Relaxed point defects in Ca3IrIn5 (P-62m)

Each is one defect in a periodic cell, named by the atoms that it adds and removes. Nearby atoms may have rearranged, and its site needn't be the most stable one. Unless it was free, the lattice is the bulk crystal's, which may come from another functional.

One In vacancy (Ca18In29Ir6), relaxed in r2SCAN:
53
Lattice="4.0044 -6.9359 8.1149 -8.0088 0 8.1149 -4.0044 -6.9359 -8.1149" pbc="T T T"
Ca -2.399 -9.512 -4.116
Ca -2.597 -4.177 -4.062
Ca -7.099 -7.087 -4.034
Ir -4.026 -6.939 -3.989
In -2.012 -6.941 -2.058
In -4.956 -8.652 -1.994
In -4.984 -5.24 -2.008
Ir -3.958 -6.938 -0.064
Ca -7.071 -6.801 -0.001
Ca -2.332 -4.344 -0.016
Ca -2.387 -9.646 0.053
In -4.004 -2.312 1.75
In -8.009 -9.248 1.781
In -4.92 -8.579 1.995
In -10.132 -6.907 1.995
In -4.923 -5.289 2.01
In -0.967 -1.619 2.01
In -0.956 -12.276 2.057
In -2.144 -6.906 2.057
In -3.981 -11.55 2.271
In -8.029 -4.608 2.271
In -0.003 -4.649 2.271
Ca -6.581 -11.193 3.999
Ca -7.038 -7.038 3.999
Ca -2.319 -9.534 4.053
Ca 0.912 -7.096 4.053
Ir -3.996 -6.916 4.126
Ca -2.588 -4.18 4.081
Ca -6.331 -2.605 4.081
In -4.023 -11.553 5.838
In -8.005 -4.643 5.838
In 0.015 -4.611 5.838
In -6.047 -13.837 6.121
In -8.009 -9.248 6.061
In -5.005 -8.659 6.057
In -2.046 -6.936 6.106
In -5.015 -5.254 6.121
In 0 -9.248 6.37
In -4.004 -2.312 6.355
Ca -2.596 -9.68 8.099
Ir -4.03 -6.975 8.051
Ca 0.924 -6.783 8.099
Ca -2.354 -4.347 8.114
Ca -6.592 -2.724 8.114
Ca -6.471 -11.116 8.168
Ca -7.16 -6.982 8.168
In -2.119 -6.964 10.125
In -4.97 -5.321 10.109
In -4.908 -8.562 10.172
Ir -3.992 -6.953 12.241
In -4.983 -8.632 14.221
In -4.996 -5.208 14.172
Ir -4.025 -6.895 16.166
